Relaxed surfaces of NiCu3 (Pm-3m)

Miller indices refer to the conventional cell with roughly a = 3.5 Å. A slab's termination, or an adsorbate's site, needn't be the most stable one. Unless it was free, the lattice is the bulk crystal's, which may come from another functional.

A (111) slab with CO added as an adsorbate (CCu45Ni15O), relaxed in RPBE with the first 36 atoms held:
62
Lattice="7.7129 4.453 0 0 8.9061 0 0 0 22.5367" pbc="T T F"
Cu 1.283 2.228 5.827
Cu 3.859 2.228 5.827
Cu 0 4.45 5.827
Cu 5.142 4.45 5.827
Cu 1.288 6.681 5.827
Cu 3.854 6.681 5.827
Cu 6.43 6.681 5.827
Cu 2.571 8.904 5.827
Cu 6.425 11.134 5.827
Ni 0 0 5.887
Ni 2.571 4.453 5.887
Ni 5.142 8.906 5.887
Cu 1.288 0.744 7.927
Ni 0 2.969 7.912
Cu 2.571 2.966 7.927
Ni 5.142 2.969 7.912
Cu 1.283 5.197 7.927
Cu 3.859 5.197 7.927
Cu 6.425 5.197 7.927
Cu 0 7.419 7.927
Ni 2.571 7.422 7.912
Cu 5.142 7.419 7.927
Cu 3.854 9.65 7.927
Cu 6.43 9.65 7.927
Cu 0 1.484 10.018
Ni 2.571 1.484 10.018
Cu 1.285 3.711 10.018
Cu 3.856 3.711 10.018
Cu 6.427 3.711 10.018
Ni 0 5.937 10.018
Cu 2.571 5.937 10.018
Ni 5.142 5.937 10.018
Cu 1.285 8.164 10.018
Cu 3.856 8.164 10.018
Cu 6.427 8.164 10.018
Cu 5.142 10.39 10.018
Ni 0 0.008 12.12
Cu 1.274 2.233 12.126
Cu 3.85 2.224 12.104
Cu 0 4.44 12.126
Ni 2.564 4.449 12.119
Cu 5.143 4.46 12.104
Cu 1.28 6.675 12.104
Cu 3.863 6.677 12.104
Cu 6.439 6.686 12.126
Cu 2.569 8.913 12.104
Ni 5.149 8.902 12.119
Cu 6.433 11.128 12.104
Ni 5.142 2.968 14.134
Ni 2.571 7.422 14.134
Cu 2.588 2.975 14.204
Cu 1.299 5.207 14.204
Cu 3.856 5.195 14.199
Cu 6.424 5.177 14.204
Cu 0 7.422 14.199
Cu 5.125 7.428 14.204
Cu 1.289 9.63 14.204
Cu 3.857 9.648 14.199
Cu 6.413 9.66 14.204
Ni 0 2.968 14.307
C 7.711 7.43 16.065
O 7.71 7.437 17.225
